Relaxed point defects in CdGa4SeSb4 (Cm)

Each is one defect in a periodic cell, named by the atoms that it adds and removes. Nearby atoms may have rearranged, and its site needn't be the most stable one. Unless it was free, the lattice is the bulk crystal's, which may come from another functional.

One interstitial Sb atom (Cd5Ga20Sb21Se5, charge +2, atomic moments summing to 0.5 μB), relaxed in r2SCAN:
51
Lattice="-5.1979 0 9.2662 -7.182 10.8253 -0.0189 -7.182 -10.8253 -0.0189" pbc="T T T"
Cd -7.208 -10.798 0.053
Cd -7.197 -6.511 0.14
Cd -7.217 -2.254 0.051
Cd -7.146 1.897 0.202
Cd -7.101 6.702 0.246
Se -13.593 2.155 1.532
Se -6.421 -4.346 1.563
Se -13.622 -2.042 1.642
Se -6.445 -0.144 1.636
Se -6.395 4.316 1.671
Ga -3.937 -4.339 1.804
Ga -11.115 -2.181 1.819
Ga -3.949 -0.022 1.839
Ga -11.118 2.133 1.815
Ga -3.935 4.316 1.886
Sb -10.297 4.317 3.033
Sb -10.412 -4.334 3.171
Sb -3.236 -2.194 3.173
Sb -10.406 -0.022 3.156
Sb -3.237 2.132 3.184
Ga -14.98 2.106 3.615
Ga -7.796 -4.3 3.653
Ga -15.013 -2.181 3.721
Ga -7.817 -0.01 3.727
Ga -7.725 4.318 3.755
Sb -7.161 -6.517 4.94
Sb -7.113 -2.173 5.044
Sb -14.312 -0.02 5.031
Sb -14.311 -4.328 5.068
Sb -7.134 2.127 5.084
Ga -11.645 4.315 5.281
Ga -11.699 -4.312 5.484
Ga -4.516 -2.154 5.497
Ga -11.716 -0.074 5.471
Ga -4.522 2.109 5.502
Sb -11.056 2.136 6.813
Sb -11.054 6.474 6.835
Sb -11.255 -6.517 6.86
Sb -11.069 -2.193 6.893
Sb -11.071 10.799 6.887
Ga -8.7 -6.503 7.211
Ga -8.486 -2.114 7.294
Ga -15.681 -0.06 7.291
Ga -8.471 2.183 7.397
Ga -8.466 6.451 7.397
Sb -12.991 4.304 7.953
Sb -7.956 -4.324 8.702
Sb -15.177 2.136 8.692
Sb -15.127 -2.183 8.752
Sb -7.941 -0.005 8.782
Sb -7.924 4.315 8.832

One interstitial Sb atom (Cd5Ga20Sb21Se5, charge -2, atomic moments summing to 0.5 μB), relaxed in r2SCAN:
51
Lattice="-5.1979 0 9.2662 -7.182 10.8253 -0.0189 -7.182 -10.8253 -0.0189" pbc="T T T"
Cd -7.126 -2.135 0.026
Cd -7.383 6.504 0.003
Cd -7.129 -6.616 0.054
Cd -14.241 -0.057 0.223
Cd -7.144 2.147 0.228
Se -6.359 -4.366 1.331
Ga -3.832 -4.374 1.472
Se -6.372 -0.031 1.628
Se -13.544 2.133 1.626
Se -13.548 -2.247 1.663
Se -6.382 4.358 1.664
Ga -11.101 -6.525 1.902
Ga -11.083 -2.247 1.911
Ga -3.894 0 2.031
Ga -11.063 2.07 1.996
Sb -10.323 -4.393 3.248
Sb -10.432 4.329 3.201
Sb -10.419 8.556 3.209
Sb -10.405 -8.659 3.302
Sb -10.381 -0.099 3.278
Ga -7.598 -4.382 3.464
Ga -15.004 -2.184 3.714
Ga -7.751 -0.042 3.708
Ga -14.956 2.126 3.686
Ga -7.83 4.276 3.713
Sb -7.002 -2.247 4.893
Sb -14.19 4.308 4.883
Sb -14.301 -0.034 5.066
Sb -7.124 2.122 5.096
Sb -7.241 6.449 5.091
Ga -11.847 -4.387 5.485
Ga -11.701 -8.701 5.59
Ga -11.689 -0.043 5.557
Ga -11.608 4.26 5.558
Ga -11.607 8.601 5.56
Ga -8.67 -5.581 6.685
Ga -8.661 -3.154 6.684
Sb -11.095 -6.521 6.848
Sb -11.098 -2.24 6.815
Sb -11.106 2.101 6.985
Sb -11.081 6.431 6.962
Sb -11.115 10.772 6.969
Ga -15.718 -0.083 7.332
Ga -8.529 2.145 7.363
Ga -8.508 6.448 7.451
Sb -15.081 -2.203 8.822
Sb -7.896 4.268 8.838
Sb -7.712 -2.644 9.025
Sb -7.805 0.213 9.037
Sb -15.059 1.901 8.958
Sb -14.873 4.757 8.987

One interstitial Ga atom (Cd5Ga21Sb20Se5, charge +3), relaxed in r2SCAN:
51
Lattice="-5.1979 0 9.2662 -7.182 10.8253 -0.0189 -7.182 -10.8253 -0.0189" pbc="T T T"
Cd -7.229 -6.436 0.111
Cd -7.208 -2.18 0.105
Cd -7.027 2.162 0.131
Cd -7.184 6.479 0.121
Cd -7.233 10.759 0.144
Se -6.454 -4.321 1.583
Se -13.635 -2.176 1.575
Se -6.458 -0.008 1.578
Se -13.614 2.173 1.635
Se -6.451 4.328 1.593
Ga -3.974 -4.313 1.847
Ga -11.157 -2.171 1.83
Ga -3.96 -0.027 1.808
Ga -3.95 4.352 1.812
Ga -11.066 2.161 1.95
Sb -3.246 2.159 3.106
Sb -10.431 -4.343 3.181
Sb -3.243 -2.148 3.197
Sb -10.381 -0.04 3.193
Sb -10.382 4.375 3.183
Ga -7.808 -4.334 3.682
Ga -14.99 -2.162 3.669
Ga -7.761 0.006 3.702
Ga -7.763 4.331 3.721
Ga -15.044 2.164 3.776
Sb -14.338 -4.313 5.042
Sb -14.27 -0.024 5.024
Sb -14.267 4.349 5.026
Sb -7.155 -2.182 5.05
Sb -7.154 2.16 5.1
Ga -4.508 2.163 5.416
Ga -11.757 -4.18 5.478
Ga -11.661 -0.014 5.512
Ga -11.657 4.328 5.506
Ga -11.76 8.505 5.473
Sb -11.013 -6.455 6.759
Sb -3.859 -0.034 6.826
Sb -11.064 -2.138 6.942
Sb -11.105 2.159 6.881
Sb -11.072 6.455 6.935
Ga -8.409 -6.393 7.334
Ga -8.491 -2.184 7.34
Ga -15.607 -0.082 7.309
Ga -8.498 6.522 7.344
Ga -8.499 2.166 7.395
Ga -10.622 -8.65 8.388
Sb -7.93 -0.015 8.742
Sb -15.123 2.162 8.72
Sb -7.936 4.347 8.739
Sb -7.905 -4.29 8.817
Sb -15.113 -2.198 8.795

Cd in place of one Se atom (Cd6Ga20Sb20Se4, charge -2), relaxed in r2SCAN:
50
Lattice="-5.1979 0 9.2662 -7.182 10.8253 -0.0189 -7.182 -10.8253 -0.0189" pbc="T T T"
Cd -7.206 -6.569 0.027
Cd -7.227 6.59 -0.012
Cd -14.236 0.023 0.068
Cd -7.079 2.37 0.246
Cd -7.123 -2.27 0.284
Ga -4.024 -0.081 1.505
Se -6.427 -4.477 1.632
Se -13.657 -2.148 1.571
Cd -6.503 0.171 1.57
Se -13.621 2.182 1.59
Se -6.408 4.608 1.632
Ga -11.108 2.14 1.812
Ga -11.097 6.501 1.848
Ga -11.176 -2.154 1.862
Ga -3.929 4.321 1.865
Sb -3.203 -2.089 3.101
Sb -3.251 2.059 3.072
Sb -10.355 4.322 3.146
Sb -10.379 -4.321 3.198
Sb -10.614 -0.007 3.293
Ga -8.008 -0.157 3.519
Ga -15.012 2.161 3.7
Ga -7.735 4.316 3.733
Ga -7.815 8.608 3.734
Ga -7.758 -4.346 3.762
Sb -7.147 2.041 4.946
Sb -14.264 -4.336 5.112
Sb -7.146 -2.146 5.079
Sb -14.346 -0.023 5.077
Sb -14.277 4.302 5.089
Ga -4.494 -2.114 5.445
Ga -4.52 2.112 5.418
Ga -11.652 -4.31 5.548
Ga -11.614 4.319 5.473
Ga -11.783 0.024 5.65
Sb -11.105 -6.545 6.816
Sb -18.201 0.011 6.849
Sb -11.05 6.543 6.826
Sb -11.089 2.218 6.944
Sb -11.078 -2.148 7.005
Ga -8.476 2.16 7.268
Ga -8.546 -6.54 7.369
Ga -15.657 -4.291 7.388
Ga -8.462 -2.168 7.362
Ga -15.651 0.029 7.376
Sb -7.733 0.023 8.654
Sb -7.975 -4.35 8.769
Sb -15.065 -2.123 8.837
Sb -15.025 2.19 8.774
Sb -7.95 4.324 8.765

Cd in place of one Se atom (Cd6Ga20Sb20Se4, charge -4), relaxed in r2SCAN:
50
Lattice="-5.1979 0 9.2662 -7.182 10.8253 -0.0189 -7.182 -10.8253 -0.0189" pbc="T T T"
Cd -7.261 -6.67 0.009
Cd -14.286 -0.08 0.057
Cd -7.159 6.449 0.089
Cd -6.87 1.555 0.686
Se -6.48 -4.642 1.602
Se -13.591 -2.206 1.594
Ga -4.237 0.475 1.56
Se -13.63 2.102 1.589
Se -6.412 4.331 1.629
Ga -11.091 -2.098 1.824
Ga -11.103 2.163 1.802
Ga -11.111 -6.419 1.877
Ga -4.002 -4.262 1.876
Cd -6.3 -0.988 1.873
Sb -3.398 -1.89 2.988
Sb -10.331 -8.573 3.208
Sb -10.346 -4.274 3.162
Sb -10.376 4.363 3.172
Sb -10.476 0.049 3.266
Ga -7.803 0.379 3.4
Ga -7.744 4.423 3.748
Ga -7.951 8.632 3.67
Ga -7.723 -4.259 3.752
Ga -14.921 2.207 3.76
Sb -7.186 -1.949 5.008
Sb -14.316 -0.032 5.049
Sb -14.26 -4.255 5.098
Sb -14.249 4.367 5.112
Sb -7.142 2.272 5.152
Ga -4.543 -2.127 5.414
Ga -11.676 -8.657 5.516
Ga -11.619 -4.388 5.497
Ga -11.627 4.201 5.533
Ga -11.725 -0.032 5.599
Sb -11.149 6.484 6.8
Sb -10.984 -6.54 6.919
Sb -11.044 -2.253 6.89
Sb -18.198 -0.015 6.853
Sb -11.179 2.093 7.089
Ga -8.597 6.463 7.322
Ga -8.439 -2.189 7.361
Ga -15.623 0.029 7.359
Ga -8.556 2.138 7.387
Ga -15.584 4.229 7.449
Sb -15.176 -2.226 8.701
Sb -7.92 -4.349 8.832
Sb -7.822 0.007 8.774
Sb -8.002 4.321 8.787
Sb -14.841 2.086 8.857
Cd -12.478 -2.48 9.244

Cd in place of one Se atom (Cd6Ga20Sb20Se4, charge -3, atomic moments summing to 0.5 μB), relaxed in r2SCAN:
50
Lattice="-5.1979 0 9.2662 -7.182 10.8253 -0.0189 -7.182 -10.8253 -0.0189" pbc="T T T"
Cd -7.26 -6.666 0.007
Cd -14.268 -0.066 0.068
Cd -7.161 6.468 0.07
Cd -6.852 1.642 0.743
Ga -4.215 0.437 1.472
Se -6.467 -4.637 1.617
Se -13.613 -2.199 1.599
Se -13.636 2.116 1.585
Se -6.41 4.368 1.628
Ga -11.12 2.174 1.802
Ga -11.106 -6.438 1.867
Ga -3.978 -4.273 1.884
Ga -11.12 -2.115 1.858
Cd -6.3 -0.99 1.884
Sb -3.351 -1.916 3.005
Sb -10.355 -8.617 3.171
Sb -10.351 -4.29 3.176
Sb -10.377 4.353 3.185
Sb -10.534 0.054 3.274
Ga -7.89 0.346 3.363
Ga -14.94 2.204 3.745
Ga -7.744 4.406 3.743
Ga -7.921 8.644 3.698
Ga -7.729 -4.264 3.765
Sb -7.179 -1.952 4.997
Sb -14.259 -4.275 5.102
Sb -14.323 -0.019 5.067
Sb -7.139 2.229 5.099
Sb -14.253 4.359 5.111
Ga -4.532 -2.114 5.415
Ga -11.677 -8.673 5.492
Ga -11.62 -4.383 5.511
Ga -11.742 -0.011 5.624
Ga -11.625 4.223 5.552
Sb -11.128 6.511 6.806
Sb -10.993 -6.554 6.906
Sb -11.04 -2.234 6.899
Sb -18.197 -0.008 6.86
Sb -11.173 2.106 7.106
Ga -8.547 2.139 7.342
Ga -8.569 6.483 7.343
Ga -8.435 -2.191 7.353
Ga -15.629 0.037 7.374
Ga -15.588 4.232 7.445
Sb -7.792 0.012 8.723
Sb -7.919 -4.349 8.825
Sb -15.169 -2.198 8.752
Sb -7.998 4.315 8.769
Sb -14.847 2.094 8.868
Cd -12.466 -2.556 9.244

Cd in place of one Sb atom (Cd6Ga20Sb19Se5, charge -1), relaxed in r2SCAN:
50
Lattice="-5.1979 0 9.2662 -7.182 10.8253 -0.0189 -7.182 -10.8253 -0.0189" pbc="T T T"
Cd -7.219 -6.464 0.067
Cd -7.227 -2.12 0.109
Cd -14.336 0.013 0.089
Cd -7.2 6.429 0.067
Se -6.34 0.038 1.536
Se -13.692 2.229 1.538
Se -6.454 -4.3 1.566
Se -13.751 -2.214 1.583
Se -6.45 4.293 1.569
Ga -3.95 -4.279 1.821
Ga -3.888 0.018 1.807
Ga -3.967 4.297 1.84
Ga -11.174 2.094 1.916
Ga -11.316 -2.141 2.101
Cd -10.326 0.036 3.095
Sb -10.387 4.371 3.078
Sb -10.393 -8.662 3.181
Sb -10.408 -4.379 3.173
Sb -3.264 -2.143 3.202
Ga -7.84 0.023 3.591
Ga -7.769 -4.293 3.711
Ga -14.961 2.194 3.67
Ga -7.786 4.304 3.725
Ga -7.852 8.627 3.738
Sb -7.076 -2.111 5.039
Sb -14.252 4.353 5.035
Sb -14.293 -4.338 5.109
Sb -14.374 -0.008 5.059
Sb -7.03 2.135 5.052
Ga -11.78 -0.153 5.414
Ga -11.607 4.338 5.426
Ga -11.625 -8.656 5.544
Ga -11.657 -4.39 5.518
Ga -11.68 8.635 5.547
Sb -11.013 2.09 6.697
Sb -11.009 -6.512 6.926
Sb -11.083 -2.206 6.89
Sb -18.224 -0.019 6.893
Sb -11.031 6.468 6.903
Ga -8.48 -2.14 7.306
Ga -8.454 2.151 7.292
Ga -15.607 4.348 7.333
Ga -15.665 -4.285 7.431
Ga -15.659 0.026 7.436
Sb -7.877 0.006 8.744
Sb -7.927 -4.289 8.755
Sb -15.106 2.217 8.802
Sb -7.959 4.317 8.775
Sb -15.179 -2.096 8.974
Cd -12.357 2.105 9.223

Cd in place of one Sb atom (Cd6Ga20Sb19Se5, charge -2, atomic moments summing to 0.5 μB), relaxed in r2SCAN:
50
Lattice="-5.1979 0 9.2662 -7.182 10.8253 -0.0189 -7.182 -10.8253 -0.0189" pbc="T T T"
Cd -7.174 2.132 0.021
Cd -7.211 -6.469 0.066
Cd -7.229 -2.143 0.107
Cd -14.348 0.006 0.089
Cd -7.199 6.433 0.061
Se -6.353 0.022 1.547
Se -13.695 2.221 1.541
Se -6.448 -4.309 1.585
Se -13.755 -2.215 1.562
Se -6.445 4.311 1.591
Ga -3.94 -4.301 1.845
Ga -3.9 0.01 1.807
Ga -11.162 2.047 1.901
Ga -3.95 4.304 1.857
Ga -11.271 -2.078 1.993
Sb -10.417 -4.341 3.137
Cd -10.348 0.011 3.137
Sb -10.396 4.334 3.095
Sb -10.401 -8.674 3.187
Sb -3.256 -2.143 3.209
Ga -7.863 0.026 3.596
Ga -7.788 -4.296 3.717
Ga -15.013 -2.173 3.714
Ga -14.964 2.172 3.682
Ga -7.791 4.309 3.732
Sb -14.258 4.347 5.03
Sb -14.279 -4.339 5.069
Sb -7.091 -2.111 5.05
Sb -14.312 -0.006 5.07
Sb -7.055 2.134 5.064
Ga -11.671 -0.081 5.387
Ga -11.648 -8.653 5.548
Ga -11.64 -4.35 5.504
Ga -11.616 4.325 5.453
Ga -11.69 8.642 5.549
Sb -11.048 2.124 6.807
Sb -11.015 -6.495 6.908
Sb -11.098 -2.176 6.907
Sb -18.224 -0.014 6.897
Sb -11.033 6.469 6.891
Ga -8.501 -2.155 7.322
Ga -8.476 2.168 7.316
Ga -15.612 4.332 7.329
Ga -15.65 -4.302 7.375
Ga -15.646 0.009 7.397
Sb -7.89 0.003 8.744
Sb -7.932 -4.308 8.765
Sb -15.116 2.2 8.791
Sb -7.948 4.325 8.78
Sb -15.171 -2.152 8.88

Cd in place of one Ga atom (Cd6Ga19Sb20Se5, charge -1), relaxed in r2SCAN:
50
Lattice="-5.1979 0 9.2662 -7.182 10.8253 -0.0189 -7.182 -10.8253 -0.0189" pbc="T T T"
Cd -7.192 -6.474 0.073
Cd -7.171 -2.178 0.052
Cd -14.342 -0.005 0.051
Cd -7.17 2.167 0.05
Cd -7.19 6.463 0.072
Se -6.351 0.001 1.415
Se -6.46 -4.323 1.6
Se -13.691 -2.183 1.557
Se -13.686 2.193 1.556
Se -6.461 4.332 1.6
Ga -11.203 -2.159 1.812
Ga -3.927 0.001 1.778
Ga -11.199 2.153 1.819
Ga -3.964 -4.338 1.86
Ga -3.966 4.34 1.862
Sb -10.527 -0.007 3.132
Sb -10.407 -4.316 3.161
Sb -3.247 -2.155 3.189
Sb -3.249 2.158 3.192
Sb -10.406 4.316 3.163
Ga -7.78 -4.353 3.74
Ga -14.995 -2.15 3.7
Cd -7.797 0.001 3.663
Ga -14.996 2.153 3.695
Ga -7.778 4.355 3.745
Sb -14.286 -4.3 5.06
Sb -7.087 -2.238 5.111
Sb -14.313 0 5.07
Sb -7.086 2.238 5.119
Sb -14.288 4.297 5.059
Ga -11.675 -8.626 5.537
Ga -11.658 -4.323 5.501
Ga -11.695 0 5.486
Ga -11.66 4.323 5.499
Ga -11.677 8.628 5.532
Sb -11.029 -6.476 6.901
Sb -11.05 -2.165 6.867
Sb -3.881 -0.003 6.897
Sb -11.047 2.161 6.866
Sb -11.033 6.471 6.898
Ga -8.465 -6.483 7.382
Ga -8.472 -2.18 7.36
Ga -15.684 0.007 7.357
Ga -8.469 2.201 7.365
Ga -8.47 6.499 7.38
Sb -7.88 0.005 8.744
Sb -7.931 -4.325 8.811
Sb -15.111 -2.162 8.779
Sb -15.112 2.168 8.781
Sb -7.931 4.34 8.815

Ga in place of one Se atom (Cd5Ga21Sb20Se4, charge -1, atomic moments summing to 1 μB), loosely relaxed in r2SCAN:
50
Lattice="-5.1979 0 9.2662 -7.182 10.8253 -0.0189 -7.182 -10.8253 -0.0189" pbc="T T T"
Cd -7.183 -6.524 0.089
Cd -7.184 -2.123 0.14
Cd -14.313 -0.017 0.072
Cd -7.098 2.098 0.103
Cd -7.19 6.489 0.069
Se -6.462 -4.355 1.598
Se -13.652 -2.177 1.586
Ga -6.485 -0.012 1.61
Se -13.623 2.16 1.589
Se -6.438 4.359 1.596
Ga -4.044 0.063 1.695
Ga -11.153 -2.165 1.842
Ga -11.122 2.132 1.849
Ga -3.964 -4.32 1.87
Ga -3.949 4.322 1.867
Sb -3.253 -2.096 3.136
Sb -10.395 -4.335 3.186
Sb -10.466 -0.025 3.238
Sb -3.208 2.138 3.171
Sb -10.389 4.326 3.165
Ga -7.816 -0.053 3.597
Ga -7.769 -4.33 3.742
Ga -15.009 -2.181 3.706
Ga -14.968 2.165 3.713
Ga -7.761 4.304 3.728
Sb -14.282 -4.343 5.07
Sb -7.14 -2.148 5.098
Sb -14.318 -0.019 5.078
Sb -7.119 2.109 5.054
Sb -14.276 4.32 5.083
Ga -11.681 -8.689 5.483
Ga -11.656 -4.354 5.529
Ga -11.716 -0.032 5.55
Ga -11.643 4.316 5.509
Ga -11.685 8.667 5.475
Sb -11.056 -6.54 6.893
Sb -11.076 -2.194 6.932
Sb -11.039 2.148 6.88
Sb -11.06 6.502 6.873
Sb -11.052 10.809 6.888
Ga -8.453 2.153 7.342
Ga -8.49 -2.178 7.382
Ga -15.674 -0.014 7.37
Ga -15.663 4.303 7.379
Ga -8.484 6.474 7.377
Sb -7.94 -4.344 8.809
Sb -15.115 -2.186 8.784
Sb -7.846 -0.005 8.754
Sb -15.067 2.132 8.796
Sb -7.927 4.311 8.8

Sb in place of one Ga atom (Cd10Ga39Sb41Se10, charge +2), relaxed in r2SCAN:
100
Lattice="-14.3639 0 -0.0378 1.9841 10.8253 9.2851 -1.9841 10.8253 -9.2851" pbc="T T T"
Cd -1.99 10.829 -9.198
Se -8.446 10.827 -7.707
Ga -5.957 10.828 -7.474
Sb -5.237 8.662 -6.119
Sb -12.392 10.83 -6.134
Sb -5.236 12.993 -6.119
Ga -9.774 6.495 -5.583
Ga -2.626 8.595 -5.598
Ga -9.765 10.833 -5.59
Ga -2.624 13.077 -5.6
Ga -9.776 15.167 -5.579
Sb -1.831 10.837 -4.351
Sb -1.903 6.484 -4.201
Sb -9.109 8.669 -4.213
Sb -9.107 12.996 -4.212
Sb -1.897 15.186 -4.2
Ga -13.642 6.484 -3.78
Ga -6.485 8.605 -3.792
Ga -13.578 10.835 -3.759
Ga -6.483 13.056 -3.792
Ga -13.637 15.183 -3.779
Sb -13.044 4.33 -2.395
Sb -5.896 6.482 -2.368
Sb -13.045 8.653 -2.404
Sb -6.019 10.829 -2.379
Sb -13.041 13.017 -2.403
Sb -5.894 15.183 -2.368
Sb -13.044 17.34 -2.394
Ga -3.329 6.415 -1.965
Ga -3.326 15.231 -1.965
Ga -10.472 4.32 -1.923
Ga -10.469 8.643 -1.917
Sb -3.26 10.824 -1.885
Ga -10.465 13.001 -1.915
Ga -10.472 17.324 -1.921
Sb -9.911 2.161 -0.502
Sb -2.721 4.31 -0.477
Sb -9.914 6.483 -0.503
Sb -9.925 10.822 -0.514
Sb -9.913 15.163 -0.501
Sb -2.718 17.337 -0.478
Sb -9.911 19.486 -0.502
Sb -2.69 8.484 -0.388
Sb -2.688 13.161 -0.388
Cd -7.193 2.168 0.082
Cd 0.007 4.334 0.094
Cd -7.207 6.481 0.1
Cd -14.275 8.666 0.076
Cd -14.275 12.995 0.076
Cd -7.204 15.175 0.098
Cd 0.009 17.326 0.094
Cd -7.192 19.492 0.081
Cd -7.235 10.827 0.179
Se -13.643 2.162 1.564
Se -6.469 4.324 1.588
Se -13.638 6.49 1.568
Se -6.478 8.646 1.598
Se -13.638 10.828 1.571
Se -6.474 13.003 1.596
Se -13.636 15.168 1.57
Se -6.466 17.328 1.585
Se -13.644 19.492 1.567
Ga -11.139 2.177 1.814
Ga -3.984 4.34 1.825
Ga -11.136 6.499 1.819
Ga -11.132 10.83 1.826
Ga -11.135 15.158 1.82
Ga -3.981 17.314 1.823
Ga -11.14 19.48 1.815
Ga -4.014 8.67 1.91
Ga -4.011 12.984 1.911
Sb -10.414 4.335 3.166
Sb -3.235 6.484 3.191
Sb -10.425 8.664 3.17
Sb -3.234 10.828 3.209
Sb -10.423 12.996 3.172
Sb -3.235 15.173 3.192
Sb -10.415 17.325 3.167
Ga -0.607 6.521 3.717
Ga -7.808 8.667 3.726
Ga -0.601 10.834 3.73
Ga -7.805 12.992 3.723
Ga -0.607 15.145 3.718
Sb -7.12 6.502 5.074
Sb 0.073 8.673 5.09
Sb -7.119 10.832 5.08
Sb 0.074 12.996 5.092
Sb -7.122 15.161 5.07
Ga -4.509 6.522 5.526
Ga -11.67 8.673 5.512
Ga -4.507 10.835 5.545
Ga -11.669 12.991 5.513
Ga -4.51 15.144 5.526
Sb -3.886 8.672 6.913
Sb -11.063 10.833 6.891
Sb -3.887 12.998 6.913
Ga -1.315 8.665 7.363
Ga -8.493 10.823 7.369
Ga -1.316 12.979 7.365
Sb -0.742 10.823 8.793

Ga in place of one Cd atom (Cd9Ga41Sb40Se10, charge +1), relaxed in r2SCAN:
100
Lattice="-14.3639 0 -0.0378 1.9841 10.8253 9.2851 -1.9841 10.8253 -9.2851" pbc="T T T"
Ga -1.989 10.825 -9.212
Se -8.414 10.822 -7.716
Ga -5.921 10.824 -7.415
Sb -5.239 8.644 -6.096
Sb -12.388 10.828 -6.114
Sb -5.239 13.005 -6.097
Ga -9.782 6.507 -5.589
Ga -2.62 8.705 -5.582
Ga -9.75 10.828 -5.584
Ga -2.62 12.951 -5.584
Ga -9.778 15.15 -5.588
Sb -1.911 6.524 -4.232
Sb -9.1 8.664 -4.213
Sb -1.911 10.83 -4.182
Sb -9.099 12.995 -4.212
Sb -1.912 15.134 -4.233
Ga -13.66 6.52 -3.789
Ga -13.648 10.83 -3.769
Ga -13.661 15.139 -3.789
Ga -6.482 8.662 -3.746
Ga -6.481 12.993 -3.745
Sb -13.046 4.362 -2.396
Sb -5.866 6.501 -2.372
Sb -13.051 8.667 -2.39
Sb -5.867 10.828 -2.373
Sb -13.052 12.995 -2.391
Sb -5.865 15.158 -2.372
Sb -13.048 17.299 -2.397
Ga -10.47 4.344 -1.928
Ga -3.29 6.518 -1.929
Ga -10.477 8.655 -1.925
Ga -3.297 10.819 -1.892
Ga -10.478 12.979 -1.924
Ga -3.289 15.117 -1.932
Ga -10.472 17.29 -1.926
Sb -9.892 2.173 -0.517
Sb -2.727 4.351 -0.495
Sb -9.91 6.502 -0.488
Sb -2.723 8.658 -0.479
Sb -9.911 10.817 -0.5
Sb -2.724 12.98 -0.479
Sb -9.908 15.134 -0.49
Sb -2.729 17.286 -0.496
Sb -9.895 19.463 -0.517
Cd -7.172 2.171 0.084
Cd -0.012 4.317 0.084
Cd -7.186 6.502 0.083
Cd -0.004 8.651 0.106
Cd -7.188 10.825 0.086
Cd -0.005 13.002 0.106
Cd -7.185 15.15 0.083
Cd -0.014 17.335 0.083
Cd -7.176 19.48 0.085
Se -13.691 2.02 1.463
Se -13.692 19.626 1.463
Se -6.462 4.332 1.583
Se -13.646 6.469 1.561
Se -6.468 8.66 1.595
Se -13.652 10.824 1.565
Se -6.467 12.986 1.593
Se -13.646 15.179 1.56
Se -6.463 17.315 1.582
Ga -11.136 2.13 1.785
Ga -3.966 4.345 1.827
Ga -11.153 6.496 1.833
Ga -3.968 8.661 1.836
Ga -11.153 10.826 1.815
Ga -3.968 12.99 1.836
Ga -11.152 15.156 1.831
Ga -3.967 17.303 1.826
Ga -11.138 19.524 1.783
Sb -10.436 4.312 3.154
Sb -3.241 6.501 3.19
Sb -10.434 8.673 3.196
Sb -3.252 10.826 3.187
Sb -10.433 12.981 3.193
Sb -3.241 15.151 3.191
Sb -10.439 17.343 3.151
Ga -0.615 6.484 3.712
Ga -7.799 8.658 3.712
Ga -0.622 10.828 3.716
Ga -7.798 13 3.709
Ga -0.614 15.172 3.712
Sb -7.111 6.495 5.075
Sb 0.058 8.656 5.076
Sb -7.136 10.831 5.081
Sb 0.061 13.001 5.075
Sb -7.11 15.165 5.071
Ga -4.478 6.497 5.539
Ga -11.704 8.637 5.543
Ga -4.503 10.831 5.533
Ga -11.701 13.023 5.541
Ga -4.479 15.159 5.539
Sb -3.865 8.681 6.921
Sb -3.86 12.981 6.923
Sb -11.094 10.83 6.96
Ga -1.276 8.628 7.377
Ga -8.477 10.818 7.395
Ga -1.271 13.007 7.377
Sb -0.655 10.818 8.815

Se in place of one Sb atom (Cd10Ga40Sb39Se11, charge +1), relaxed in r2SCAN:
100
Lattice="-14.3639 0 -0.0378 1.9841 10.8253 9.2851 -1.9841 10.8253 -9.2851" pbc="T T T"
Cd -1.987 10.824 -9.189
Se -8.45 10.824 -7.698
Ga -5.947 10.825 -7.463
Sb -5.218 8.661 -6.11
Sb -12.411 10.825 -6.122
Sb -5.218 12.99 -6.11
Ga -9.78 6.501 -5.558
Ga -2.593 8.661 -5.563
Ga -9.785 10.829 -5.587
Ga -2.593 12.998 -5.566
Ga -9.781 15.159 -5.561
Sb -1.905 6.506 -4.19
Sb -9.094 8.69 -4.188
Sb -1.946 10.831 -4.186
Sb -9.093 12.972 -4.193
Sb -1.902 15.152 -4.19
Ga -13.64 6.501 -3.765
Ga -6.469 8.644 -3.768
Ga -13.683 10.828 -3.791
Ga -6.468 13.011 -3.769
Ga -13.637 15.154 -3.761
Sb -13.041 4.325 -2.411
Sb -5.863 6.491 -2.376
Sb -13.06 8.692 -2.376
Sb -5.899 10.828 -2.402
Sb -13.056 12.962 -2.372
Sb -5.862 15.166 -2.375
Sb -13.041 17.335 -2.408
Ga -10.472 4.338 -1.936
Ga -3.287 6.487 -1.907
Ga -10.487 8.671 -1.901
Ga -3.316 10.82 -1.884
Ga -10.483 12.967 -1.904
Ga -3.287 15.151 -1.907
Ga -10.471 17.297 -1.936
Sb -9.902 2.171 -0.505
Sb -2.726 4.321 -0.491
Sb -9.891 6.508 -0.483
Sb -2.738 8.653 -0.484
Se -9.96 10.816 -0.5
Sb -2.735 12.987 -0.485
Sb -9.892 15.128 -0.481
Sb -2.727 17.316 -0.49
Sb -9.903 19.466 -0.505
Cd -7.206 10.825 0.038
Cd -7.18 2.165 0.078
Cd -0.004 4.318 0.088
Cd -7.162 6.478 0.088
Cd -0.023 8.648 0.114
Cd -0.021 13.002 0.117
Cd -7.163 15.172 0.09
Cd -0.005 17.332 0.09
Cd -7.181 19.486 0.078
Se -13.591 10.822 1.529
Se -13.639 2.16 1.563
Se -6.463 4.314 1.605
Se -13.642 6.482 1.559
Se -6.487 8.677 1.571
Se -6.484 12.97 1.572
Se -13.642 15.165 1.562
Se -6.463 17.333 1.608
Se -13.64 19.486 1.566
Ga -11.143 2.165 1.809
Ga -3.96 4.331 1.829
Ga -11.152 6.472 1.819
Ga -3.969 8.667 1.833
Ga -11.102 10.822 1.802
Ga -3.965 12.98 1.833
Ga -11.152 15.175 1.82
Ga -3.96 17.317 1.831
Ga -11.143 19.485 1.809
Sb -10.398 8.646 3.134
Sb -10.399 13.002 3.132
Sb -10.419 4.319 3.175
Sb -3.237 6.496 3.181
Sb -3.22 10.824 3.179
Sb -3.237 15.154 3.181
Sb -10.417 17.333 3.174
Ga -0.603 6.494 3.721
Ga -7.783 8.664 3.71
Ga -0.579 10.828 3.707
Ga -7.784 12.992 3.708
Ga -0.604 15.162 3.724
Sb -7.104 6.499 5.072
Sb 0.078 8.664 5.08
Sb -7.108 10.83 5.071
Sb 0.079 12.993 5.08
Sb -7.105 15.159 5.072
Ga -4.482 6.5 5.523
Ga -11.668 8.681 5.491
Ga -4.48 10.827 5.521
Ga -11.667 12.974 5.49
Ga -4.483 15.154 5.523
Sb -3.879 8.665 6.904
Sb -11.053 10.829 6.885
Sb -3.88 12.992 6.903
Ga -1.305 8.654 7.369
Ga -8.482 10.818 7.363
Ga -1.304 12.982 7.369
Sb -0.739 10.818 8.789
